Relaxed structures: amorphous Ge40As25Se30Te5

A learned potential made each cell by melting and quenching, and DFT then relaxed it at 0 K.

A cell of the glass, with its volume free (As24Ge39Se29Te5), relaxed in r2SCAN+rVV10:
97
Lattice="13.6906 0 0 0 13.6906 0 0 0 13.6906" pbc="T T T"
Ge 11.957 6.684 0.103
Ge 3.149 7.697 0.051
As 2.045 3.128 0.246
Se 10.233 5.036 0.401
Ge 1.599 0.825 1.069
Se 12.791 10.302 1.142
Se 11.252 0.301 1.375
As 8.584 11.449 1.659
Ge 3.829 0.147 1.779
Ge 7.188 1.54 1.784
As 8.72 7.889 1.761
Ge 12.502 8.116 2.086
Ge 5.478 9.533 2.102
Te 1.712 4.837 2.225
Te 4.819 2.466 2.409
Ge 13.406 0.101 2.541
Ge 9.352 4.762 2.62
As 7.317 6.139 2.782
As 4.168 7.549 2.901
Ge 4.913 11.898 2.85
Ge 7.143 13.014 2.897
Ge 10.458 12.32 3.006
Se 8.952 2.503 3.147
As 2.325 9.189 3.053
As 7.705 9.664 3.137
Ge 12.727 11.382 3.26
As 10.512 7.917 3.551
As 11.243 5.568 3.917
As 0.492 7.825 3.91
Se 12.747 1.9 4.132
Ge 1.097 3.284 4.197
Se 2.404 1.517 5.09
As 7.468 7.037 5.118
As 12.982 9.696 5.107
Se 10.056 13.581 5.094
Ge 4.976 6.946 5.201
Se 4.499 11.727 5.206
Ge 2.952 9.934 5.274
Ge 7.535 12.957 5.383
Se 4.541 4.575 5.536
Se 6.32 1.413 5.608
Se 0.506 4.937 5.819
As 7.893 4.801 6.115
Ge 0.269 0.852 6.25
Ge 10.265 5.435 6.198
Se 9.053 10.343 6.239
Se 1.023 10.834 6.324
Ge 11.061 11.738 6.604
Se 3.927 8.361 6.812
Ge 13.477 3.214 7.351
Se 11.016 3.399 7.352
Se 11.115 7.313 7.389
Ge 5.658 0.971 7.81
Ge 3.786 4.228 7.822
Ge 9.317 8.83 8.036
Ge 2.005 6.072 8.076
Se 6.269 12.382 8.243
As 3.332 1.769 8.301
Ge 7.519 5.747 8.331
As 7.057 8.089 8.663
Te 10.021 12.734 9.031
As 3.043 10.796 9.064
Te 7.282 2.343 9.345
Se 1.337 12.501 9.275
As 0.597 4.37 9.407
As 5.741 4.459 9.398
Se 13.321 8.738 9.368
Se 12.449 1.37 9.853
Se 3.356 7.238 9.979
Ge 10.044 10.263 9.983
Ge 10.833 3.535 10.115
Se 9.091 5.48 10.11
As 12.404 5.608 10.345
Ge 1.749 9.102 10.3
Ge 6.171 12.369 10.621
As 3.482 1.839 10.849
Ge 0.719 2.368 10.919
Ge 11.915 12.932 11.028
Ge 7.767 7.528 11.087
Ge 2.615 13.239 11.181
As 4.053 11.29 11.333
Ge 12.221 9.885 11.353
Te 7.882 10.494 11.548
Ge 5.849 5.823 11.591
Ge 5.838 0.953 11.655
As 3.421 5.881 11.977
Se 9.728 2.136 12.38
As 0.017 5.595 12.436
Se 10.726 8.155 12.387
Se 1.498 9.206 12.637
Ge 9.956 13.404 12.768
Se 0.85 13.262 12.854
Ge 7.419 2.247 13.085
As 13.422 3.239 13.052
Se 6.567 4.463 13.441
Se 5.365 8.879 13.519
Se 4.994 13.134 13.519

A cell of the glass, with its volume free (As26Ge41Se31Te5), relaxed in r2SCAN+rVV10:
103
Lattice="14.0389 0 0 0 14.0389 0 0 0 14.0389" pbc="T T T"
As 2.204 7.952 0.133
As 7.407 12.834 0.438
Se 2.275 3.871 0.529
Ge 7.801 4.09 0.814
As 4.975 10.183 0.8
Ge 1.568 0.075 0.874
Ge 1.022 5.888 0.967
As 8.61 9.245 1.168
Se 8.982 2.087 1.439
As 5.47 4.201 1.425
Ge 4.789 1.768 1.48
As 11.732 4.29 1.477
Se 9.022 5.972 1.67
Ge 7.059 0.672 1.983
Ge 13.529 10.877 2.019
Ge 7.001 11.005 1.982
As 3.421 8.827 2.12
Ge 12.535 8.428 2.194
Se 3.146 12.727 2.152
Te 13.134 13.836 2.232
Ge 1.894 2.221 2.333
Ge 13.58 3.206 2.729
Ge 1.942 10.761 2.883
Ge 12.173 6.138 3.101
Te 10.259 9.469 3.161
Se 0.573 5.655 3.398
As 3.809 2.935 3.86
As 6.868 7.856 3.861
Ge 8.687 6.119 4.065
As 6.058 11.763 4.102
Ge 7.708 13.668 4.217
As 9.923 12.449 4.471
Te 11.838 2.554 4.649
Ge 13.054 0.318 4.833
Se 7.649 4.059 4.784
Se 13.067 10.103 4.813
Se 4.268 0.822 4.858
As 10.87 6.723 5.182
Se 2.679 10.774 5.15
Ge 7.02 9.839 5.364
As 3.03 6.644 5.511
Ge 5.432 7.107 5.724
Se 1.071 0.054 5.919
Ge 3.149 4.189 5.876
As 0.779 3.828 6.307
Ge 0.991 9.299 6.25
Ge 8.852 11.159 6.286
As 11.384 13.283 6.303
Ge 7.571 0.714 6.449
Ge 6.553 5.115 6.637
As 11.808 5.028 6.777
Ge 12.3 11.003 6.851
Ge 5.282 1.403 6.953
Se 5.612 9.037 7.13
Se 10.351 9.818 7.538
Ge 1.097 1.759 7.637
As 4.816 3.708 7.71
As 12.938 7.039 7.71
Se 7.689 12.697 7.756
Se 2.843 6.899 7.915
Ge 8.966 2.223 8.014
Ge 0.854 5.549 8.045
Se 0.081 10.748 8.236
Te 8.166 6.373 8.29
Se 4.303 13.779 8.313
Ge 10.71 0.498 8.445
Ge 10.028 4.559 8.425
As 12.903 1.608 8.874
Ge 2.874 1.279 9.557
Se 7.323 1.852 9.738
As 10.2 12.684 9.951
Ge 6.302 4.129 10.148
Ge 12.473 6.99 10.104
Se 7.897 9.523 10.103
Se 1.12 4.471 10.194
Se 1.685 13.335 10.442
Ge 12.995 3.516 10.482
Se 4.359 7.782 10.663
Se 11.45 9.149 10.684
Ge 13.627 0.216 10.783
As 11.042 5.001 10.759
Se 0.457 7.538 11.347
Se 5.113 11.664 11.253
Ge 5.938 9.437 11.404
Se 4.262 3.515 11.465
As 12.145 12.462 11.455
Se 9.835 2.114 11.631
As 8.984 13.873 11.779
Ge 9.243 8.396 11.883
Se 13.637 2.113 12.418
Se 7.594 4.996 12.535
Ge 13.097 9.044 12.543
Te 4.171 0.759 13.034
Ge 4.222 7.122 12.975
Ge 5.203 4.87 13.151
Se 9.446 10.469 13.301
As 10.883 13.355 13.416
As 11.324 1.797 13.497
Se 0.06 10.93 13.518
Ge 5.126 12.438 13.511
Ge 13.007 5.4 13.646
As 6.17 8.45 13.658
Se 11.78 7.633 14.004

A cell of the glass, with its volume free (As24Ge39Se29Te5), relaxed in r2SCAN+rVV10:
97
Lattice="13.735 0 0 0 13.735 0 0 0 13.735" pbc="T T T"
Ge 6.349 8.152 0.109
Ge 1.191 8.584 0.057
Ge 3.687 11.521 0.126
Ge 0.251 12.293 0.148
Se 10.058 8.058 0.507
As 12.654 4.362 0.591
Ge 1.401 5.08 0.552
Se 2.78 3.145 0.778
Ge 7.179 10.468 0.889
As 12.983 1.99 0.972
Se 11.937 11.371 1.231
Se 6.509 6.032 1.36
Se 1.823 10.701 1.406
Se 5.381 11.783 1.753
Se 7.24 1.504 2.102
Se 13.643 8.111 2.139
Ge 9.126 13.669 2.064
Ge 1.292 2.127 2.313
Ge 11.16 1.399 2.578
Ge 9.941 6.79 2.657
As 11.758 5.067 2.824
Ge 1.369 6.271 2.781
As 8.544 10.118 2.943
Se 2.051 13.68 2.908
Se 3.491 7.396 3.288
Ge 7.473 6.724 3.392
As 10.098 3.427 3.541
As 6.488 8.993 3.708
As 8.321 12.312 4.034
Se 11.043 8.263 4.237
Se 1.603 3.218 4.418
Se 12.198 0.557 4.583
Ge 13.14 6.41 4.62
Se 3.614 11.188 4.794
Ge 2.612 1.113 4.9
Se 4.943 1.172 5.034
As 6.889 5.128 5.19
As 3.295 6.436 5.416
Ge 11.305 2.608 5.531
Ge 9.958 11.414 5.745
Se 12.294 10.817 5.777
Ge 6.677 8.988 6.163
Ge 9.958 7.709 6.333
As 9.093 5.333 6.367
Ge 5.522 6.77 6.441
Ge 1.779 10.914 6.416
Te 12.651 4.589 6.587
Se 1.836 8.061 6.635
Ge 5.092 10.862 6.607
Se 1.494 0.143 6.814
As 9.585 1.922 7.178
Ge 5.173 0.62 7.337
As 8.839 9.717 7.271
Se 6.684 12.53 7.276
Ge 10.203 13.24 7.423
As 11.902 7.722 7.87
As 11.881 10.146 8.116
As 2.692 4.803 8.217
Ge 13.242 2.001 8.281
Te 5.825 2.942 8.308
Se 3.445 11.037 8.429
Se 12.411 13.264 8.626
Ge 3.165 13.536 8.57
As 8.295 5.743 8.655
As 4.951 5.823 8.677
As 1.649 7.043 8.861
As 10.793 2.665 9.217
Ge 10.196 7.037 9.512
Se 9.041 12.716 9.493
As 3.855 7.815 9.735
Ge 8.445 3.547 9.925
Ge 10.763 0.408 10.219
Ge 2.656 3.875 10.549
Se 8.819 8.658 10.704
Te 0.594 2.161 10.807
Ge 4.765 2.397 10.797
Ge 1.743 13.392 10.814
Ge 5.54 13.216 10.949
Se 11.384 5.844 11.274
As 11.527 9.869 11.286
Se 6.117 10.819 11.498
Te 0.307 10.644 11.605
As 3.991 6.444 11.808
Ge 9.125 4.983 11.911
As 1.648 5.708 11.872
As 3.823 10.174 11.855
Se 7.723 0.314 12.19
Se 11.599 0.106 12.377
Se 5.952 3.818 12.496
Ge 8.319 7.265 12.616
Te 3.592 0.214 12.809
Ge 12.193 7.906 12.824
Ge 10.778 11.608 12.897
Ge 3.887 8.263 13.494
Ge 7.467 2.32 13.615
Se 9.586 3.444 13.697
Ge 8.572 12.317 13.725

A cell of the glass, with its volume free (As26Ge41Se31Te5), relaxed in r2SCAN+rVV10:
103
Lattice="13.9818 0 0 0 13.9818 0 0 0 13.9818" pbc="T T T"
Ge 5.652 10.044 0.012
Te 6.834 12.42 0.026
Se 11.969 8.881 0.053
Se 10.595 12.4 0.067
As 8.895 5.67 0.213
As 12.126 1.841 0.685
As 8.408 1.957 0.911
Se 7.54 8.774 0.859
Se 1.236 0.663 1.093
As 1.091 5.468 1.349
Ge 0.033 9.046 1.418
Ge 3.492 10.022 1.373
As 11.82 4.106 1.497
Se 3.285 4.447 1.462
Ge 5.242 6.212 1.479
Ge 10.963 10.546 1.507
Ge 9.45 13.78 1.737
Ge 3.303 13.703 1.87
Ge 8.781 4.439 2.455
Ge 8.615 10.142 2.528
Se 13.191 11.082 2.598
As 7.52 12.408 2.638
As 3.661 8.003 2.802
As 11.416 0.777 2.879
As 4.868 1.403 2.901
Ge 1.288 7.399 2.892
Ge 0.996 2.09 2.981
As 2.633 11.643 3.027
As 13.707 4.207 3.053
Se 11.7 7.32 3.078
Ge 3.169 3.044 3.492
Te 6.346 5.035 3.579
Ge 9.398 6.656 3.739
As 10.671 2.774 4.071
As 4.716 11.213 4.206
Se 8.495 8.879 4.52
Se 0.634 0.714 4.882
Te 7.954 1.311 5.004
As 4.374 8.899 4.979
Ge 12.987 10.353 4.984
As 0.827 6.86 5.237
Ge 12.602 7.92 5.155
Ge 5.358 0.938 5.268
Se 11.061 11.735 5.258
As 2.826 4.041 5.695
Se 9.712 5.629 5.891
Ge 2.175 8.728 6.109
Se 1.046 10.867 6.12
Ge 4.774 12.708 6.148
Ge 11.23 1.827 6.236
Ge 1.267 2.221 6.747
Ge 4.529 2.702 6.831
Se 12.968 3.466 6.789
Ge 10.959 7.404 6.888
Se 6.745 11.642 7.021
Ge 11.361 13.412 6.962
As 6.511 3.996 7.416
Ge 7.816 1.854 7.577
Ge 8.939 8.647 7.802
Te 5.306 7.398 7.957
Te 2.999 13.225 7.973
Se 13.471 13.197 7.996
Se 10.003 2.503 8.222
As 2.728 7.671 8.331
Ge 7.503 13.386 8.454
Se 10.617 10.314 8.804
Ge 9.839 12.613 8.754
As 3.385 1.793 8.892
Se 0.853 5.291 8.877
Ge 11.535 6.289 9.014
Ge 12.822 4.107 9.17
Ge 13.81 9.657 9.159
Se 9.127 6.59 9.395
Ge 5.699 5.192 9.491
Se 2.203 9.415 9.914
Ge 4.293 11.408 10.035
Ge 12.883 13.138 10.29
Ge 5.268 1.337 10.539
Se 3.77 4.15 10.505
Se 6.337 13.091 10.564
Se 7.404 2.512 10.743
Se 12.646 7.737 10.661
Se 7.638 9.76 10.801
Se 10.607 13.608 10.754
Se 0.359 0.794 11.194
As 12.712 2.565 11.2
Ge 1.675 5.672 11.17
Se 13.465 11.038 11.283
Ge 11.097 9.643 11.404
Ge 6.672 6.305 11.531
Ge 5.396 9.65 11.56
Ge 8.799 7.769 11.665
Se 4.588 7.425 11.921
Se 3.017 12.393 12.003
As 0.268 3.875 12.538
As 10.258 4.455 12.527
As 4.402 1.807 12.808
Ge 6.755 2.489 13.093
As 10.138 2.036 13.171
As 12.445 5.348 13.418
As 6.702 4.923 13.543
Ge 4.359 13.502 13.633
Se 1.687 9.664 13.811

A cell of the glass, with its volume free (As24Ge39Se29Te5), relaxed in r2SCAN+rVV10:
97
Lattice="13.7664 0 0 0 13.7664 0 0 0 13.7664" pbc="T T T"
Ge 6.939 12.809 0.146
As 9.147 0.186 0.221
Se 8.583 3.776 0.369
Se 0.694 8.681 0.54
Se 6.536 7.006 0.743
As 9.86 8.521 0.723
Te 12.758 1.369 0.786
Ge 4.276 7.749 0.895
Ge 11.074 10.621 0.899
Te 3.205 0.494 0.957
Ge 1.378 2.961 1.077
Se 13.148 5.013 1.55
Se 3.106 5.665 1.51
Ge 8.414 1.905 1.883
Ge 13.139 9.946 1.995
Se 6.573 12.563 2.485
As 6.183 1.177 2.603
Se 4.018 9.387 2.583
As 10.179 12.113 2.609
As 1.123 6.373 2.684
As 10.673 7.301 2.698
Se 0.516 11.957 2.69
Ge 12.309 13.342 2.728
Ge 6.74 6.5 3.06
Se 6.06 4.274 3.434
Se 1.566 2.396 3.487
Se 9.575 2.986 3.839
As 12.268 8.76 3.959
Ge 5.371 8.21 4.181
As 7.519 9.455 4.238
Ge 3.985 12.292 4.23
As 8.778 7.308 4.323
Ge 1.143 4.521 4.43
As 10.661 10.558 4.512
As 12.441 0.544 4.975
Ge 6.517 1.359 5.047
As 2.188 10.593 5.169
Ge 7.489 3.687 5.317
Se 12.625 4.79 5.319
Ge 10.165 1.274 5.498
As 4.261 0.638 5.755
As 3.619 7.583 5.809
Ge 12.033 12.083 5.907
As 8.206 13.585 6.016
Ge 5.331 11.207 6.218
As 7.705 10.463 6.461
Ge 0.475 11.403 6.632
As 4.407 3.832 6.658
As 2.053 4.582 6.735
As 3.506 9.687 7.061
Se 1.182 2.368 7.197
Ge 12.88 3.495 7.317
Se 7.156 6.459 7.278
Ge 4.82 6.145 7.414
Se 10.865 2.199 7.599
Se 13.536 9.244 7.576
As 4.79 13.054 7.769
Ge 7.615 8.658 8.118
Te 10.764 12.073 8.202
Se 1.325 12.918 8.206
Ge 7.001 0.18 8.253
Te 10.167 5.509 8.389
As 4.21 2.51 8.727
Ge 9.851 8.053 9.095
Ge 11.669 9.759 9.094
As 6.65 2.485 9.156
Ge 1.747 8.751 9.163
Ge 12.543 4.828 9.446
Se 3.955 6.52 9.6
Se 13.701 6.868 9.926
Se 6.038 9.021 9.886
Se 8.002 12.746 10.134
Ge 13.637 12.682 10.162
Ge 3.851 4.275 10.405
Se 9.61 2.086 10.5
Ge 6.422 11.14 10.903
Ge 9.535 4.563 11.041
As 1 10.497 10.997
Te 4.058 12.243 11.099
Se 1.156 0.684 11.429
Se 1.719 3.934 11.356
Se 9.343 7.906 11.406
Ge 12.478 9.747 11.488
Ge 6.155 2.066 11.569
Ge 12.411 1.115 11.693
As 11.979 3.932 11.695
Ge 1.466 6.342 11.896
Se 5.49 4.265 12.15
Ge 8.401 1.975 12.525
Se 11.43 11.69 12.548
Se 3.878 8.756 12.582
Ge 11.438 7.806 12.683
Ge 4.971 0.22 12.787
Ge 13.022 5.821 12.964
Se 7.273 10.627 13.059
Ge 2.196 10.475 13.252
Ge 0.972 13.099 13.652

A cell of the glass, with its volume free (As26Ge41Se31Te5), relaxed in r2SCAN+rVV10:
103
Lattice="14.0257 0 0 0 14.0257 0 0 0 14.0257" pbc="T T T"
Ge 0.111 4.969 0.019
Ge 2.616 11.186 0.245
Te 8.856 13.676 0.369
As 0.691 2.616 0.562
Ge 6.763 9.5 0.559
Se 2.019 13.648 0.639
As 10.725 4.344 0.948
As 7.531 1.835 1.061
As 5.36 11.488 1.146
Ge 3.16 5.628 1.461
Ge 10.148 9.968 1.693
Se 11.647 11.864 1.76
As 0.824 6.314 1.948
As 6.657 7.466 1.928
As 11.615 7.955 1.858
As 4.212 7.821 2.006
Ge 11.311 2.099 2.262
Te 3.889 3.353 2.446
As 10.04 6.154 2.489
Se 1.999 10.444 2.544
As 13.818 2.27 2.813
Ge 6.713 11.857 3.207
Ge 0.002 4.579 3.486
As 8.585 10.164 3.638
Se 6.936 0.139 3.946
Se 3.108 13.938 3.873
Ge 11.7 5.23 4.114
Ge 3.124 11.578 4.266
Ge 6.855 8.166 4.443
Se 10.591 3.154 4.543
Ge 7.985 3.906 4.802
Ge 3.445 4.254 4.806
Se 5.305 10.815 4.894
As 13.525 11.909 4.87
As 10.131 13.629 4.912
Se 4.528 6.409 5.067
Se 8.557 6.358 5.169
Ge 4.944 0.501 5.259
Ge 9.849 11.263 5.435
Se 1.172 8.422 5.491
As 12.061 10.053 5.49
Se 1.206 4.617 5.584
Se 12.112 6.772 5.859
Ge 1.477 10.778 5.985
Se 4.853 2.752 6.11
Ge 12.191 13.486 6.29
As 13.166 1.709 6.578
Ge 3.039 7.505 6.658
Se 9.113 0.608 6.826
As 1.158 0.415 7.102
Se 8.21 3.557 7.266
Se 8.45 10.881 7.323
Te 4.979 13.318 7.616
Ge 8.5 5.854 7.668
Se 4.159 9.267 7.793
Ge 11.021 6.12 7.876
As 12.398 10.242 7.958
Ge 7.845 13.062 8.1
Te 6.63 7.581 8.225
As 2.137 2.31 8.316
Se 2.684 5.982 8.406
Ge 0.824 10.856 8.352
As 11.703 12.601 8.544
Se 12.811 4.831 8.904
Ge 0.108 13.085 8.887
Ge 12.768 2.467 8.978
Ge 11.441 8.22 9.212
Ge 4.101 1.257 9.336
Ge 5.801 3.239 9.606
Ge 4.217 7.504 9.646
Se 9.504 8.992 10.305
Se 1.876 10.024 10.313
Te 10.918 1.194 10.358
As 0.821 2.423 10.373
Se 9.318 5.06 10.433
Se 13.246 7.543 10.578
Ge 8.362 13.329 10.607
Se 3.346 13.519 10.821
Ge 1.012 0.025 10.91
As 7.183 1.616 10.957
Se 6.532 11.858 11.317
Ge 9.221 2.911 11.392
Ge 7.557 6.595 11.494
Ge 13.912 9.614 11.594
Se 12.005 11.088 11.665
Ge 5.035 4.202 11.989
Se 1.349 5.512 12.067
Se 5.718 8.788 12.54
Ge 9.393 8.043 12.583
As 11.92 5.294 13.053
Ge 3.462 5.852 13.065
Ge 6.069 1.245 13.172
Se 4.007 2.378 13.207
Ge 0.187 13.631 13.22
Se 12.871 1.618 13.396
As 11.734 7.72 13.435
Se 6.927 5.05 13.487
Ge 6.495 12.872 13.467
As 3.639 8.283 13.58
As 8.897 10.248 13.653
Ge 8.77 3.444 13.76
Ge 12.988 11.585 13.805
As 0.436 9.679 13.975
